Relaxed surfaces of MgCo (Fd-3m)

Miller indices refer to the conventional cell with roughly a = 11.3 Å. A slab's termination, or an adsorbate's site, needn't be the most stable one. Unless it was free, the lattice is the bulk crystal's, which may come from another functional.

A (111) slab (48 Co and 48 Mg atoms, net moment 77.6 μB), relaxed in r2SCAN:
96
Lattice="8.027 0 0 0 13.9032 0 0 0 27.4281" pbc="T T F"
Co 2.007 5.804 7.351
Mg 6.02 1.377 7.712
Mg 4.317 4.43 7.651
Mg 7.724 4.43 7.651
Mg 2.007 8.496 7.684
Mg 0.234 11.467 7.734
Mg 3.78 11.467 7.734
Co 2.007 4.378 9.135
Co 0.769 6.5 9.136
Co 3.245 6.5 9.136
Mg 0.419 2.044 9.245
Mg 3.595 2.044 9.245
Mg 6.02 6.285 9.222
Co 6.02 11.403 9.179
Co 4.807 13.431 9.195
Co 7.233 13.431 9.195
Mg 4.449 9.047 9.26
Mg 7.592 9.047 9.26
Mg 2.007 13.23 9.272
Co 6.02 3.459 9.566
Co 2.007 10.436 9.622
Co 4.076 4.607 10.402
Co 7.965 4.607 10.402
Co 2.007 8.167 10.432
Co 6.02 1.163 10.488
Co 0.041 11.556 10.507
Co 3.973 11.556 10.507
Co 2.007 5.806 11.074
Co 6.02 12.75 11.229
Mg 0.416 0.241 11.608
Mg 3.597 0.241 11.608
Mg 2.007 2.997 11.558
Mg 4.451 7.199 11.584
Mg 7.59 7.199 11.584
Mg 6.02 9.949 11.613
Co 4.79 2.762 11.73
Co 7.25 2.762 11.73
Co 6.02 4.89 11.767
Co 0.752 9.702 11.774
Co 3.261 9.702 11.774
Co 2.007 11.888 11.769
Mg 6.02 0.702 13.237
Mg 0.392 4.871 13.191
Mg 3.621 4.871 13.191
Mg 2.007 7.641 13.199
Mg 4.415 11.806 13.25
Mg 7.626 11.806 13.25
Co 6.02 3.479 13.745
Co 2.007 10.424 13.683
Mg 0.401 2.097 14.178
Mg 3.612 2.097 14.178
Mg 6.02 6.263 14.229
Mg 4.406 9.032 14.237
Mg 7.635 9.032 14.237
Mg 2.007 13.201 14.191
Co 6.02 2.016 15.659
Co 4.766 4.201 15.654
Co 7.275 4.201 15.654
Co 2.007 9.013 15.661
Co 0.777 11.141 15.698
Co 3.237 11.141 15.698
Mg 2.007 3.955 15.815
Mg 0.437 6.705 15.844
Mg 3.576 6.705 15.844
Mg 4.43 13.662 15.82
Mg 7.611 13.662 15.82
Mg 6.02 10.907 15.87
Co 2.007 1.153 16.199
Co 6.02 8.097 16.354
Co 4.054 2.347 16.921
Co 7.986 2.347 16.921
Co 2.007 12.741 16.941
Co 6.02 5.736 16.996
Co 0.062 9.296 17.026
Co 3.951 9.296 17.026
Co 6.02 3.467 17.806
Co 2.007 10.444 17.862
Co 0.794 0.472 18.233
Co 3.22 0.472 18.233
Mg 6.02 0.673 18.156
Co 2.007 2.5 18.249
Mg 0.435 4.856 18.168
Mg 3.578 4.856 18.168
Mg 2.007 7.619 18.206
Mg 4.433 11.86 18.183
Mg 7.608 11.86 18.183
Co 4.782 7.403 18.292
Co 7.258 7.403 18.292
Co 6.02 9.525 18.293
Mg 4.247 2.436 19.694
Mg 7.793 2.436 19.694
Mg 6.02 5.407 19.744
Mg 2.007 12.526 19.716
Mg 0.303 9.473 19.777
Mg 3.71 9.473 19.777
Co 6.02 8.099 20.077

A (111) slab (24 Co and 24 Mg atoms, net moment 39.2 μB), relaxed in r2SCAN with the first 20 atoms held:
48
Lattice="8.027 0 0 -4.0135 6.9516 0 0 0 26.9406" pbc="T T F"
Co -2.007 5.793 11.123
Mg 4.42 0.235 11.588
Mg 7.621 0.235 11.588
Mg 6.02 3.007 11.588
Co 0.778 2.766 11.758
Co 3.236 2.766 11.758
Co 2.007 4.895 11.758
Mg 2.007 0.689 13.227
Mg -0.406 4.869 13.227
Mg 4.42 4.869 13.227
Co 2.007 3.476 13.714
Mg -0.406 2.083 14.202
Mg 4.42 2.083 14.202
Mg 2.007 6.262 14.202
Co 2.007 2.057 15.67
Co 0.778 4.185 15.67
Co 3.236 4.185 15.67
Mg -2.007 3.945 15.84
Mg -3.607 6.717 15.84
Mg -0.406 6.717 15.84
Co -2.007 5.793 7.373
Mg 2.007 1.514 7.69
Mg 0.307 4.457 7.69
Mg 3.706 4.457 7.69
Co -2.007 4.378 9.162
Co -3.233 6.501 9.162
Co -0.781 6.501 9.162
Mg -0.429 2.069 9.268
Mg 4.443 2.069 9.268
Mg 2.007 6.289 9.268
Co 2.007 3.476 9.584
Co 2.007 1.224 10.444
Co 0.057 4.602 10.444
Co 3.957 4.602 10.444
Co 6.02 1.159 16.23
Co 0.032 2.336 16.943
Co 3.982 2.336 16.943
Co 2.007 5.756 16.943
Co 2.007 3.476 17.83
Mg 2.007 0.671 18.192
Mg -0.423 4.878 18.192
Mg 4.436 4.878 18.192
Co 4.834 0.474 18.275
Co 7.207 0.474 18.275
Co 6.02 2.529 18.275
Mg 0.242 2.457 19.716
Mg 3.772 2.457 19.716
Mg 2.007 5.514 19.716

A (331) slab (48 Co and 48 Mg atoms, net moment 77.4 μB), relaxed in r2SCAN with the first 43 atoms held:
96
Lattice="8.027 0 0 4.0135 17.4945 0 0 0 26.1294" pbc="T T F"
Mg 6.02 11.871 10.943
Co 10.034 17.391 10.904
Co 6.02 2.302 11.136
Co 2.007 5.778 11.116
Co 6.02 16.32 11.157
Mg 10.034 10.227 11.33
Co 6.02 4.707 11.369
Mg 0.406 1.014 11.857
Mg 3.607 1.014 11.857
Co 3.236 7.752 11.914
Co 8.805 7.752 11.914
Mg 6.02 7.465 11.981
Co 4.014 5.525 12.439
Co 8.027 5.525 12.439
Mg 3.607 12.797 12.369
Mg 8.433 12.797 12.369
Co 6.02 14.272 12.439
Mg 8.433 15.746 12.508
Mg 11.634 15.746 12.508
Mg 2.007 3.584 12.896
Co 4.791 3.298 12.963
Co 7.249 3.298 12.963
Mg 4.42 10.035 13.02
Mg 7.621 10.035 13.02
Mg 6.02 0.822 13.547
Co 2.007 6.342 13.508
Co 2.007 8.747 13.741
Co 6.02 12.223 13.721
Co 6.02 5.271 13.761
Mg 6.02 16.673 13.934
Co 10.034 11.153 13.973
Mg 4.42 7.459 14.462
Mg 7.621 7.459 14.462
Co 4.791 14.197 14.518
Co 7.249 14.197 14.518
Mg 10.034 13.91 14.585
Mg 0.406 1.748 14.973
Mg 3.607 1.748 14.973
Co 6.02 3.223 15.043
Co 4.014 11.97 15.043
Co 8.027 11.97 15.043
Mg 3.607 4.697 15.113
Mg 8.433 4.697 15.113
Mg 0.291 0.114 7.247
Mg 3.723 0.114 7.247
Mg 3.666 14.806 7.795
Mg 8.375 14.806 7.795
Co 10.034 16.93 8.469
Co 6.02 13.541 8.624
Mg 6.02 3.609 8.727
Co 6.02 15.873 8.673
Mg 3.584 12.177 9.246
Mg 8.457 12.177 9.246
Co 4.808 1.311 9.324
Co 7.233 1.311 9.324
Mg 2.007 1.095 9.366
Mg 4.36 6.304 9.769
Mg 7.68 6.304 9.769
Mg 4.453 9.268 9.93
Mg 7.588 9.268 9.93
Co 4.041 16.607 9.865
Co 7.999 16.607 9.865
Co 2.007 7.79 9.963
Mg 10.034 14.683 10.263
Mg 3.59 3.578 10.396
Mg 8.45 3.578 10.396
Co 4.754 14.367 10.37
Co 7.286 14.367 10.37
Mg 6.02 9.985 15.511
Co 3.239 9.721 15.559
Co 8.801 9.721 15.559
Mg 8.451 16.455 15.625
Mg 11.616 16.455 15.625
Mg 2.007 7.321 16.17
Co 6.02 12.715 16.222
Co 6.02 1.084 16.267
Co 10.034 11.693 16.346
Co 6.02 15.12 16.307
Co 2.007 0.144 16.502
Mg 6.02 5.555 16.573
Co 4.861 3.11 17.062
Co 7.18 3.11 17.062
Mg 3.568 13.885 17.098
Mg 8.472 13.885 17.098
Mg 2.007 2.939 17.313
Co 10.034 9.719 17.475
Co 4.006 0.879 17.598
Co 8.035 0.879 17.598
Mg 4.335 11.092 17.661
Mg 7.706 11.092 17.661
Co 4.827 16.183 18.043
Co 7.214 16.183 18.043
Mg 10.034 16.502 18.273
Co 6.02 1.736 18.528
Mg 6.02 13.848 18.735
Co 2.007 0.723 18.782

A (110) slab (36 Co and 36 Mg atoms, net moment 59.2 μB), relaxed in r2SCAN:
72
Lattice="8.027 0 0 0 11.3519 0 0 0 27.1731" pbc="T T F"
Mg 4.365 9.977 7.244
Mg 7.675 9.977 7.244
Mg 0.279 1.491 7.3
Mg 3.734 1.491 7.3
Co 2.007 8.673 7.648
Co 6.02 0.503 8.346
Co 2.007 10.886 8.351
Mg 6.02 4.653 9.459
Mg 2.007 6.592 9.478
Co 0.781 9.059 9.547
Co 3.233 9.059 9.547
Mg 2.007 2.086 9.569
Co 4.854 2.23 9.569
Co 7.187 2.23 9.569
Mg 6.02 9.286 9.566
Co 4.022 11.343 9.669
Co 8.019 11.343 9.669
Co 2.007 10.886 10.837
Co 6.02 0.469 10.889
Mg 0.394 4.251 11.136
Mg 3.62 4.251 11.136
Mg 4.436 7.079 11.104
Mg 7.605 7.079 11.104
Co 2.007 8.556 11.512
Co 6.02 2.817 11.634
Mg 0.402 1.432 12.006
Mg 3.612 1.432 12.006
Mg 4.421 9.896 12.004
Mg 7.619 9.896 12.004
Co 6.02 5.129 12.279
Co 2.007 6.254 12.384
Mg 6.02 0.808 13.587
Co 4.763 3.359 13.587
Co 7.277 3.359 13.587
Mg 2.007 3.691 13.587
Co 4.095 5.63 13.587
Co 7.945 5.63 13.587
Mg 6.02 7.623 13.587
Co 0.813 7.918 13.587
Co 3.2 7.918 13.587
Mg 2.007 10.505 13.587
Co 2.007 6.254 14.789
Co 6.02 5.129 14.894
Mg 0.402 1.432 15.167
Mg 3.612 1.432 15.167
Mg 4.421 9.896 15.169
Mg 7.619 9.896 15.169
Co 6.02 2.817 15.539
Co 2.007 8.556 15.661
Mg 0.394 4.251 16.037
Mg 3.62 4.251 16.037
Mg 4.436 7.079 16.069
Mg 7.605 7.079 16.069
Co 6.02 0.469 16.284
Co 2.007 10.886 16.336
Co 4.022 11.343 17.504
Co 8.019 11.343 17.504
Mg 2.007 2.086 17.604
Co 4.854 2.23 17.604
Co 7.187 2.23 17.604
Co 0.781 9.059 17.626
Co 3.233 9.059 17.626
Mg 6.02 9.286 17.607
Mg 6.02 4.653 17.714
Mg 2.007 6.592 17.695
Co 6.02 0.503 18.827
Co 2.007 10.886 18.823
Co 2.007 8.673 19.525
Mg 0.279 1.491 19.873
Mg 3.734 1.491 19.873
Mg 4.365 9.977 19.929
Mg 7.675 9.977 19.929

A (311) slab (36 Co and 36 Mg atoms, net moment 58.9 μB), relaxed in r2SCAN with the first 30 atoms held:
72
Lattice="8.027 0 0 -4.0135 13.3113 0 0 0 24.4994" pbc="T T F"
Mg 2.007 0.36 10.42
Co 2.007 10.558 10.494
Mg -0.406 2.053 10.583
Mg 4.42 2.053 10.583
Co 0.778 4.606 10.826
Co 3.236 4.606 10.826
Mg 6.02 4.48 11.092
Co 2.007 6.656 11.184
Mg -2.007 8.831 11.276
Co 0.778 8.705 11.542
Co 3.236 8.705 11.542
Mg -0.406 11.259 11.785
Mg 4.42 11.259 11.785
Co 2.007 2.753 11.874
Mg 2.007 12.951 11.948
Mg -0.406 6.418 12.641
Mg 4.42 6.418 12.641
Co 6.02 2.284 12.869
Co 0 3.63 12.895
Co 4.014 3.63 12.895
Co 2.007 4.976 12.922
Co 2.007 10.286 12.895
Mg 0.406 0.843 13.15
Mg 3.607 0.843 13.15
Mg 2.007 7.621 13.843
Co 6.02 4.507 13.917
Mg -0.406 9.313 14.005
Mg 4.42 9.313 14.005
Co 0.778 11.867 14.248
Co 3.236 11.867 14.248
Mg 0.248 8.1 7.205
Mg 3.765 8.1 7.203
Co -3.168 10.592 7.476
Co -0.845 10.593 7.476
Mg 2.007 10.45 7.669
Mg 6.019 1.432 7.866
Co -2.007 12.7 7.932
Co 0.851 1.46 8.181
Co 3.162 1.46 8.183
Mg -0.368 3.965 8.333
Mg 4.381 3.966 8.336
Co -2.007 8.784 8.473
Mg 2.006 5.718 8.593
Mg 0.411 12.461 9.127
Mg 3.603 12.461 9.127
Co 2.007 8.306 9.38
Co 2.007 3.078 9.524
Co 0.009 9.692 9.515
Co 4.004 9.692 9.515
Co -2.006 11.045 9.603
Mg -0.427 6.87 9.729
Mg 4.44 6.87 9.73
Mg -2.007 11.793 14.46
Co 6.02 0.68 14.622
Mg 2.006 2.736 14.741
Co -0.732 2.659 14.996
Co 4.746 2.658 14.996
Mg 0.406 5.16 15.254
Mg 3.606 5.159 15.253
Mg -2.007 6.951 15.404
Co 2.006 10.089 15.374
Co 6.02 4.221 16.126
Mg 0.412 0.359 16.184
Mg 3.601 0.359 16.186
Co -2.007 9.54 16.181
Co 4.091 10.95 16.17
Co -0.079 10.95 16.17
Co 2.006 12.249 16.276
Mg 0.403 8.396 16.741
Mg 3.609 8.397 16.74
Mg 6.02 1.747 17.152
Co -2.007 11.63 17.211
